Relaxed structures from a DFT study of the etch step (*Ge)2(*GeH)GeH + H2(g) → (*Ge)2GeH2 + *GeH2 (H2 breaking the Ge-Ge dimer bond) on Ge(100)-(2×1), with one H on each dimer atom

They can include metastable forms, forms that only their symmetry keeps from distorting, and reference structures, such as a clean host or a free molecule. Many lattices were held, and may come from another functional. Learned potentials proposed many of the starting structures, and made any amorphous part.

A slab (56 Ge and 26 H atoms), relaxed in r2SCAN+rVV10 with the first 32 atoms held:
82
Lattice="11.3135 0 0 0 11.3135 0 0 0 30" pbc="T T F"
H 3.677 0.849 6.007
H 9.331 0.846 6
H 4.808 1.98 6.007
H 10.467 1.982 6
H 0.846 3.674 6
H 6.505 3.677 6.007
H 1.982 4.811 6
H 7.637 4.808 6.007
H 3.674 6.503 6
H 9.334 6.505 6.007
H 4.811 7.639 6
H 10.465 7.637 6.007
H 0.849 9.334 6.007
H 6.503 9.331 6
H 1.98 10.465 6.007
H 7.639 10.467 6
Ge 2.828 0 6.937
Ge 8.485 0 6.937
Ge 0 2.828 6.937
Ge 5.657 2.828 6.937
Ge 2.828 5.657 6.937
Ge 8.485 5.657 6.937
Ge 0 8.485 6.937
Ge 5.657 8.485 6.937
Ge 1.414 1.414 8.352
Ge 7.071 1.414 8.352
Ge 4.243 4.243 8.352
Ge 9.899 4.243 8.352
Ge 1.414 7.071 8.352
Ge 7.071 7.071 8.352
Ge 4.243 9.899 8.352
Ge 9.899 9.899 8.352
Ge 11.293 0.02 9.762
Ge 8.511 2.803 9.761
Ge 2.804 2.853 9.762
Ge 0.025 5.632 9.762
Ge 5.636 5.677 9.761
Ge 2.853 8.46 9.761
Ge 8.462 8.508 9.762
Ge 5.681 11.288 9.761
Ge 4.241 1.411 11.088
Ge 7.072 4.239 11.089
Ge 9.9 7.07 11.089
Ge 1.415 9.895 11.091
Ge 9.901 1.41 11.262
Ge 1.413 4.241 11.265
Ge 4.242 7.068 11.261
Ge 7.071 9.897 11.264
Ge 5.652 2.827 12.454
Ge 8.484 5.657 12.455
Ge 0 8.483 12.461
Ge 2.829 11.308 12.459
Ge 8.484 -0.001 12.725
Ge 11.311 2.826 12.726
Ge 2.826 5.657 12.728
Ge 5.653 8.483 12.726
Ge 1.496 1.33 14.018
Ge 6.986 1.496 14.014
Ge 4.319 4.157 14.017
Ge 9.812 4.322 14.016
Ge 7.151 6.988 14.016
Ge 1.331 7.151 14.024
Ge 9.977 9.815 14.021
Ge 4.157 9.975 14.024
Ge 5.126 0.527 15.281
Ge 3.358 2.295 15.283
Ge 7.947 3.36 15.276
Ge 6.183 5.126 15.274
Ge 10.779 6.182 15.282
Ge 9.012 7.952 15.282
Ge 2.292 9.016 15.289
Ge 0.525 10.785 15.284
H 5.509 0.148 16.731
H 2.977 2.677 16.732
H 8.331 2.979 16.717
H 5.803 5.507 16.718
H 11.154 5.8 16.734
H 8.631 8.336 16.731
H 2.673 8.637 16.739
H 0.146 11.167 16.734
H 6.768 4.383 19.203
H 7.209 3.956 19.622

A slab (56 Ge and 26 H atoms), relaxed in r2SCAN+rVV10 with the first 32 atoms held:
82
Lattice="11.3135 0 0 0 11.3135 0 0 0 30" pbc="T T F"
H 3.677 0.849 6.007
H 9.331 0.846 6
H 4.808 1.98 6.007
H 10.467 1.982 6
H 0.846 3.674 6
H 6.505 3.677 6.007
H 1.982 4.811 6
H 7.637 4.808 6.007
H 3.674 6.503 6
H 9.334 6.505 6.007
H 4.811 7.639 6
H 10.465 7.637 6.007
H 0.849 9.334 6.007
H 6.503 9.331 6
H 1.98 10.465 6.007
H 7.639 10.467 6
Ge 2.828 0 6.937
Ge 8.485 0 6.937
Ge 0 2.828 6.937
Ge 5.657 2.828 6.937
Ge 2.828 5.657 6.937
Ge 8.485 5.657 6.937
Ge 0 8.485 6.937
Ge 5.657 8.485 6.937
Ge 1.414 1.414 8.352
Ge 7.071 1.414 8.352
Ge 4.243 4.243 8.352
Ge 9.899 4.243 8.352
Ge 1.414 7.071 8.352
Ge 7.071 7.071 8.352
Ge 4.243 9.899 8.352
Ge 9.899 9.899 8.352
Ge 11.293 0.021 9.762
Ge 8.51 2.804 9.763
Ge 2.803 2.854 9.762
Ge 0.019 5.638 9.762
Ge 5.636 5.678 9.762
Ge 2.853 8.461 9.763
Ge 8.459 8.511 9.762
Ge 5.677 11.294 9.762
Ge 4.24 1.416 11.092
Ge 7.073 4.241 11.092
Ge 9.895 7.073 11.092
Ge 1.416 9.898 11.093
Ge 9.902 1.412 11.263
Ge 1.412 4.246 11.262
Ge 4.245 7.069 11.263
Ge 7.068 9.902 11.263
Ge 2.828 0.001 12.461
Ge 5.656 2.829 12.46
Ge 8.484 5.656 12.461
Ge 11.31 8.486 12.46
Ge 8.485 0.001 12.727
Ge 0.001 2.83 12.726
Ge 2.828 5.658 12.726
Ge 5.658 8.485 12.727
Ge 1.496 1.335 14.022
Ge 6.991 1.499 14.022
Ge 4.324 4.161 14.022
Ge 9.816 4.322 14.022
Ge 7.152 6.989 14.023
Ge 1.333 7.155 14.02
Ge 9.978 9.818 14.022
Ge 4.161 9.979 14.022
Ge 5.129 0.529 15.284
Ge 3.361 2.297 15.285
Ge 7.952 3.361 15.285
Ge 6.186 5.126 15.285
Ge 10.786 6.184 15.284
Ge 9.017 7.952 15.284
Ge 2.296 9.017 15.285
Ge 0.527 10.786 15.284
H 5.51 0.148 16.735
H 2.979 2.678 16.735
H 8.333 2.983 16.729
H 5.81 5.504 16.73
H 11.17 5.805 16.734
H 8.636 8.335 16.734
H 2.676 8.637 16.735
H 0.147 11.166 16.735
H 10.461 1.895 21.919
H 9.808 1.576 22.074

A slab (56 Ge and 26 H atoms), relaxed in r2SCAN+rVV10 with the first 32 atoms held:
82
Lattice="11.3135 0 0 0 11.3135 0 0 0 30" pbc="T T F"
H 3.677 0.849 6.007
H 9.331 0.846 6
H 4.808 1.98 6.007
H 10.467 1.982 6
H 0.846 3.674 6
H 6.505 3.677 6.007
H 1.982 4.811 6
H 7.637 4.808 6.007
H 3.674 6.503 6
H 9.334 6.505 6.007
H 4.811 7.639 6
H 10.465 7.637 6.007
H 0.849 9.334 6.007
H 6.503 9.331 6
H 1.98 10.465 6.007
H 7.639 10.467 6
Ge 2.828 0 6.937
Ge 8.485 0 6.937
Ge 0 2.828 6.937
Ge 5.657 2.828 6.937
Ge 2.828 5.657 6.937
Ge 8.485 5.657 6.937
Ge 0 8.485 6.937
Ge 5.657 8.485 6.937
Ge 1.414 1.414 8.352
Ge 7.071 1.414 8.352
Ge 4.243 4.243 8.352
Ge 9.899 4.243 8.352
Ge 1.414 7.071 8.352
Ge 7.071 7.071 8.352
Ge 4.243 9.899 8.352
Ge 9.899 9.899 8.352
Ge 11.293 0.021 9.762
Ge 8.51 2.804 9.763
Ge 2.802 2.853 9.762
Ge 0.019 5.637 9.763
Ge 5.636 5.678 9.762
Ge 2.852 8.461 9.762
Ge 8.458 8.511 9.763
Ge 5.676 11.293 9.761
Ge 4.238 1.415 11.091
Ge 7.073 4.242 11.092
Ge 9.894 7.073 11.093
Ge 1.415 9.897 11.093
Ge 9.9 1.412 11.263
Ge 1.411 4.245 11.263
Ge 4.244 7.07 11.262
Ge 7.067 9.903 11.263
Ge 2.826 0 12.461
Ge 5.654 2.829 12.456
Ge 8.483 5.657 12.464
Ge 11.31 8.487 12.459
Ge 8.482 0.002 12.726
Ge -0.001 2.828 12.728
Ge 2.827 5.659 12.725
Ge 5.655 8.487 12.728
Ge 1.494 1.334 14.024
Ge 6.986 1.5 14.02
Ge 4.322 4.162 14.018
Ge 9.815 4.323 14.024
Ge 7.15 6.99 14.025
Ge 1.331 7.154 14.019
Ge 9.976 9.818 14.02
Ge 4.157 9.981 14.024
Ge 5.125 0.532 15.284
Ge 3.358 2.301 15.283
Ge 7.95 3.358 15.284
Ge 6.184 5.123 15.283
Ge 10.786 6.184 15.285
Ge 9.017 7.953 15.285
Ge 2.294 9.015 15.286
Ge 0.525 10.783 15.285
H 5.508 0.154 16.734
H 2.978 2.685 16.733
H 8.327 2.97 16.726
H 5.795 5.499 16.726
H 11.178 5.806 16.733
H 8.64 8.345 16.733
H 2.675 8.632 16.736
H 0.144 11.164 16.735
H 8.835 5.466 18.272
H 8.184 5.827 18.282

A slab (56 Ge and 26 H atoms), relaxed in r2SCAN+rVV10 with the first 32 atoms held:
82
Lattice="11.3135 0 0 0 11.3135 0 0 0 30" pbc="T T F"
H 3.677 0.849 6.007
H 9.331 0.846 6
H 4.808 1.98 6.007
H 10.467 1.982 6
H 0.846 3.674 6
H 6.505 3.677 6.007
H 1.982 4.811 6
H 7.637 4.808 6.007
H 3.674 6.503 6
H 9.334 6.505 6.007
H 4.811 7.639 6
H 10.465 7.637 6.007
H 0.849 9.334 6.007
H 6.503 9.331 6
H 1.98 10.465 6.007
H 7.639 10.467 6
Ge 2.828 0 6.937
Ge 8.485 0 6.937
Ge 0 2.828 6.937
Ge 5.657 2.828 6.937
Ge 2.828 5.657 6.937
Ge 8.485 5.657 6.937
Ge 0 8.485 6.937
Ge 5.657 8.485 6.937
Ge 1.414 1.414 8.352
Ge 7.071 1.414 8.352
Ge 4.243 4.243 8.352
Ge 9.899 4.243 8.352
Ge 1.414 7.071 8.352
Ge 7.071 7.071 8.352
Ge 4.243 9.899 8.352
Ge 9.899 9.899 8.352
Ge 11.291 0.022 9.763
Ge 8.509 2.804 9.763
Ge 2.801 2.855 9.763
Ge 0.019 5.638 9.761
Ge 5.634 5.68 9.763
Ge 2.852 8.461 9.763
Ge 8.457 8.513 9.763
Ge 5.676 11.294 9.763
Ge 4.24 1.418 11.092
Ge 7.072 4.243 11.092
Ge 9.897 7.076 11.091
Ge 1.416 9.899 11.093
Ge 9.901 1.413 11.264
Ge 1.41 4.246 11.263
Ge 4.244 7.071 11.264
Ge 7.068 9.903 11.265
Ge 2.826 0.005 12.46
Ge 5.654 2.832 12.46
Ge 8.482 5.662 12.458
Ge 11.31 8.489 12.46
Ge 8.483 0.004 12.728
Ge 11.31 2.832 12.728
Ge 2.825 5.659 12.726
Ge 5.654 8.489 12.728
Ge 1.494 1.337 14.023
Ge 6.989 1.502 14.022
Ge 4.322 4.164 14.022
Ge 9.814 4.328 14.02
Ge 7.152 6.994 14.021
Ge 1.331 7.156 14.021
Ge 9.978 9.821 14.023
Ge 4.158 9.984 14.022
Ge 5.128 0.532 15.284
Ge 3.359 2.3 15.284
Ge 7.949 3.368 15.282
Ge 6.183 5.133 15.281
Ge 10.784 6.187 15.285
Ge 9.015 7.955 15.286
Ge 2.294 9.021 15.284
Ge 0.526 10.789 15.286
H 5.51 0.151 16.734
H 2.98 2.68 16.735
H 8.329 2.989 16.726
H 5.808 5.51 16.726
H 11.166 5.805 16.734
H 8.636 8.336 16.736
H 2.676 8.639 16.733
H 0.148 11.169 16.737
H 6.31 5.644 22.434
H 5.601 5.863 22.469

A slab (56 Ge and 26 H atoms), relaxed in r2SCAN+rVV10 with the first 32 atoms held:
82
Lattice="11.3135 0 0 0 11.3135 0 0 0 30" pbc="T T F"
H 3.677 0.848 6.007
H 9.331 0.846 6
H 4.808 1.98 6.007
H 10.467 1.982 6
H 0.846 3.674 6
H 6.505 3.677 6.007
H 1.982 4.811 6
H 7.637 4.808 6.007
H 3.674 6.503 6
H 9.334 6.505 6.007
H 4.811 7.639 6
H 10.465 7.637 6.007
H 0.848 9.334 6.007
H 6.503 9.331 6
H 1.98 10.465 6.007
H 7.639 10.467 6
Ge 2.828 0 6.937
Ge 8.485 0 6.937
Ge 0 2.828 6.937
Ge 5.657 2.828 6.937
Ge 2.828 5.657 6.937
Ge 8.485 5.657 6.937
Ge 0 8.485 6.937
Ge 5.657 8.485 6.937
Ge 1.414 1.414 8.352
Ge 7.071 1.414 8.352
Ge 4.243 4.243 8.352
Ge 9.899 4.243 8.352
Ge 1.414 7.071 8.352
Ge 7.071 7.071 8.352
Ge 4.243 9.899 8.352
Ge 9.899 9.899 8.352
Ge 11.292 0.02 9.762
Ge 2.826 2.844 9.766
Ge 8.516 2.797 9.763
Ge 0.002 5.642 9.766
Ge 5.632 5.682 9.764
Ge 2.854 8.459 9.762
Ge 8.47 8.487 9.767
Ge 5.671 11.311 9.765
Ge 4.272 1.443 11.145
Ge 7.075 4.24 11.084
Ge 9.871 7.042 11.145
Ge 1.417 9.897 11.09
Ge 1.415 4.242 11.218
Ge 7.07 9.898 11.218
Ge 9.905 1.407 11.269
Ge 4.241 7.072 11.268
Ge 2.833 0.002 12.461
Ge 5.706 2.877 12.531
Ge 8.438 5.608 12.533
Ge 11.311 8.482 12.462
Ge 0.033 2.839 12.694
Ge 2.797 5.645 12.695
Ge 5.669 8.515 12.695
Ge 8.473 11.279 12.695
Ge 1.498 1.336 14.015
Ge 7.024 1.454 14.028
Ge 4.283 4.195 14.029
Ge 9.858 4.287 14.03
Ge 7.118 7.028 14.03
Ge 1.33 7.147 14.016
Ge 9.975 9.813 14.017
Ge 4.165 9.981 14.017
Ge 5.131 0.528 15.287
Ge 3.358 2.301 15.286
Ge 10.784 6.18 15.288
Ge 9.01 7.952 15.289
Ge 2.298 9.014 15.275
Ge 0.528 10.784 15.274
Ge 8.575 2.736 15.403
Ge 5.563 5.749 15.403
H 9.577 1.732 16.003
H 4.559 6.753 15.999
H 7.879 3.433 16.577
H 6.258 5.054 16.58
H 5.502 0.145 16.74
H 2.975 2.674 16.739
H 11.167 5.81 16.741
H 8.637 8.337 16.741
H 2.672 8.639 16.728
H 0.153 11.162 16.727
